Relaxed structures: I41/amd BaCu2O2(100) on Cmcm Ta3N5(110)

1 cell of BaCu2O2(100) on 1 of Ta3N5(110), with [010] along [1-10]; the film is strained by +2.4% and −3.8% in the plane and +0.6% along its normal. The learned potential PET-MAD placed the film on the substrate, for up to three pairs of terminations. DFT then relaxed up to 6 Å on each side of the interface, with the rest of the substrate held and the rest of the film rigid, and the same atoms of each slab alone.

The interface (14 Ba, 28 Cu, 70 N, 28 O and 42 Ta atoms), relaxed in r2SCAN+rVV10:
182
Lattice="5.4743 0 0 0 10.272 0 0 0 57.6" pbc="T T F"
N 0.017 5.902 6.952
N 0.022 9.509 6.954
N 0.725 2.568 7.256
Ta 0.86 7.705 7.488
Ta 1.366 0.642 7.673
Ta 1.364 4.5 7.673
N 2.422 6.398 7.795
N 2.427 9.009 7.791
N 3.302 1.212 8.155
N 3.303 3.927 8.15
Ta 4.069 5.758 8.431
Ta 4.071 9.65 8.433
Ta 4.644 2.568 8.708
N 5.16 7.705 8.979
N 0.367 0.751 9.242
N 0.366 4.384 9.241
N 3.914 5.898 10.546
N 3.913 9.512 10.546
N 4.569 2.568 10.802
Ta 4.955 7.702 11.005
Ta 0.092 0.607 11.233
Ta 0.092 4.526 11.234
N 0.919 6.36 11.586
N 0.922 9.046 11.587
N 1.83 1.224 11.854
N 1.83 3.912 11.854
Ta 2.659 5.753 12.168
Ta 2.659 9.655 12.168
Ta 3.265 2.568 12.397
N 3.649 7.704 12.542
N 4.333 0.757 12.8
N 4.333 4.379 12.8
N 2.53 5.893 14.189
N 2.53 9.515 14.189
N 3.214 2.568 14.448
Ta 3.597 7.704 14.593
Ta 4.203 0.617 14.822
Ta 4.203 4.519 14.822
N 5.033 6.36 15.136
N 5.033 9.048 15.136
N 0.459 1.224 15.477
N 0.459 3.912 15.477
Ta 1.289 5.753 15.791
Ta 1.289 9.655 15.791
Ta 1.895 2.568 16.02
N 2.278 7.704 16.165
N 2.962 0.757 16.424
N 2.962 4.379 16.424
N 1.159 5.893 17.813
N 1.159 9.515 17.813
N 1.843 2.568 18.072
Ta 2.226 7.704 18.217
Ta 2.832 0.617 18.446
Ta 2.832 4.519 18.446
N 3.662 6.36 18.76
N 3.662 9.048 18.76
N 4.563 1.224 19.101
N 4.563 3.912 19.101
Ta 5.392 5.753 19.414
Ta 5.392 9.655 19.414
Ta 0.524 2.568 19.643
N 0.907 7.704 19.789
N 1.591 0.757 20.047
N 1.591 4.379 20.047
N 5.263 5.893 21.436
N 5.263 9.515 21.436
N 0.472 2.568 21.695
Ta 0.856 7.704 21.84
Ta 1.462 0.617 22.069
Ta 1.462 4.519 22.069
N 2.291 6.36 22.383
N 2.291 9.048 22.383
N 3.192 1.224 22.724
N 3.192 3.912 22.724
Ta 4.021 5.753 23.038
Ta 4.021 9.655 23.038
Ta 4.627 2.568 23.267
N 5.011 7.704 23.412
N 0.221 0.757 23.671
N 0.221 4.379 23.671
N 3.892 5.893 25.06
N 3.892 9.515 25.06
N 4.576 2.568 25.318
Ta 4.959 7.704 25.463
Ta 0.091 0.617 25.693
Ta 0.091 4.519 25.693
N 0.921 6.363 26.006
N 0.915 9.047 26.022
N 1.825 1.21 26.299
N 1.827 3.933 26.307
Ta 2.656 5.789 26.68
Ta 2.655 9.624 26.7
Ta 3.216 2.563 26.759
N 3.625 7.708 27.07
N 4.319 0.727 27.29
N 4.33 4.401 27.301
N 3.134 2.565 28.735
N 2.442 5.888 28.717
N 2.46 9.545 28.731
Ta 3.492 7.748 29.189
Ta 4.137 0.593 29.316
Ta 4.127 4.593 29.323
N 4.977 6.383 29.693
N 0.374 1.22 29.91
N 4.89 9.078 29.936
Ta 1.892 2.536 30.134
N 0.278 3.916 30.209
Ta 1.278 5.82 30.38
Ta 1.26 9.637 30.489
N 2.088 7.722 30.621
N 2.843 0.99 30.9
N 2.814 4.23 30.872
Cu 4.524 3.574 31.727
O 1.132 5.778 32.436
O 1.114 9.734 32.419
Cu 2.53 6.928 32.928
Ba 4.134 0.222 33.048
Cu 5.234 6.856 33.011
Ba 1.666 3.362 33.357
O 4.444 2.897 33.486
O 3.9 7.942 33.561
Cu 1.318 8.943 34.093
Cu 4.319 4.191 34.776
O 1.398 8.448 35.88
O 4.192 0.64 36.018
Cu 2.833 1.848 36.029
Cu 0.087 1.858 36
O 4.198 5.511 36.037
O 1.471 3.078 36.055
Ba 1.459 5.789 36.083
Ba 4.145 8.28 36.062
Cu 1.418 9.612 37.309
Cu 4.188 4.383 37.472
O 1.441 0.336 38.862
Ba 4.176 0.482 38.862
Ba 1.441 3.058 38.861
O 4.177 3.2 38.861
O 1.44 5.702 38.862
Cu 0.074 6.909 38.861
Cu 2.814 6.899 38.861
O 4.177 8.108 38.86
Cu 4.176 4.334 40.295
Cu 1.44 9.47 40.292
O 4.177 0.566 41.727
Cu 0.076 1.763 41.726
Cu 2.812 1.773 41.726
O 1.44 2.972 41.724
O 4.178 5.472 41.727
Ba 1.439 5.618 41.726
Ba 4.178 8.194 41.725
O 1.44 8.336 41.725
Cu 4.177 4.334 43.156
Cu 1.439 9.47 43.16
O 1.441 0.336 44.591
Ba 4.176 0.482 44.59
Ba 1.441 3.058 44.589
O 4.177 3.2 44.589
O 1.44 5.702 44.591
Cu 0.074 6.909 44.59
Cu 2.814 6.899 44.59
O 4.177 8.108 44.589
Cu 4.176 4.334 46.024
Cu 1.44 9.47 46.02
O 4.176 5.44 47.447
O 4.176 0.599 47.476
Cu 0.069 1.829 47.515
Cu 2.813 1.833 47.516
O 1.439 3.057 47.53
Ba 1.44 5.687 47.485
Ba 4.177 8.22 47.479
O 1.439 8.436 47.522
Cu 4.178 3.912 48.567
Cu 1.44 9.775 48.803
O 1.441 0.691 50.163
O 1.438 5.835 50.214
O 4.176 8.198 50.204
O 4.179 3.198 50.339
Ba 4.177 0.442 50.367
Ba 1.442 3.189 50.385
Cu 0.073 7.02 50.362
Cu 2.804 7.019 50.361
Cu 4.177 5.071 50.646

The strained slab of I41/amd BaCu2O2(100) alone (14 Ba, 28 Cu and 28 O atoms), relaxed in r2SCAN+rVV10:
70
Lattice="5.4743 0 0 0 10.272 0 0 0 32" pbc="T T F"
Cu 4.172 5.092 7.117
Cu 0.053 7.045 7.342
Cu 2.816 7.045 7.342
Ba 4.172 0.497 7.383
Ba 1.435 3.241 7.366
O 4.173 3.235 7.401
O 4.172 8.226 7.449
O 1.435 0.743 7.534
O 1.435 5.891 7.485
Cu 1.435 9.786 8.865
Cu 4.173 3.948 9.195
O 4.172 0.623 10.223
Cu 0.062 1.851 10.189
Cu 2.808 1.852 10.189
O 1.435 3.072 10.188
O 1.435 8.46 10.155
O 4.173 5.492 10.301
Ba 1.435 5.713 10.259
Ba 4.172 8.236 10.251
Cu 1.435 9.527 11.639
Cu 4.173 4.415 11.756
O 1.437 0.339 13.11
Ba 4.172 0.485 13.11
Ba 1.437 3.061 13.108
O 4.173 3.203 13.108
O 1.436 5.706 13.11
Cu 0.07 6.913 13.109
Cu 2.809 6.902 13.109
O 4.173 8.111 13.108
Cu 4.172 4.337 14.543
Cu 1.436 9.473 14.54
O 4.173 0.57 15.975
Cu 0.072 1.766 15.974
Cu 2.807 1.777 15.974
O 1.436 2.975 15.973
O 4.174 5.475 15.975
Ba 1.435 5.621 15.974
Ba 4.174 8.197 15.973
O 1.436 8.339 15.973
Cu 4.173 4.337 17.404
Cu 1.435 9.473 17.408
O 1.437 0.339 18.839
Ba 4.172 0.485 18.838
Ba 1.437 3.061 18.837
O 4.173 3.203 18.837
O 1.436 5.706 18.839
Cu 0.07 6.913 18.838
Cu 2.809 6.902 18.838
O 4.173 8.111 18.837
Cu 4.172 4.337 20.272
Cu 1.436 9.473 20.268
O 4.172 0.602 21.724
O 4.172 5.444 21.695
Ba 1.436 5.69 21.733
Ba 4.173 8.223 21.727
Cu 0.064 1.832 21.763
Cu 2.808 1.836 21.764
O 1.435 3.06 21.778
O 1.435 8.44 21.77
Cu 4.174 3.915 22.815
Cu 1.436 9.779 23.051
O 1.437 0.694 24.411
O 1.434 5.838 24.462
O 4.172 8.201 24.452
Ba 4.173 0.445 24.615
Ba 1.438 3.192 24.634
O 4.175 3.202 24.587
Cu 0.069 7.024 24.61
Cu 2.8 7.022 24.609
Cu 4.173 5.074 24.894
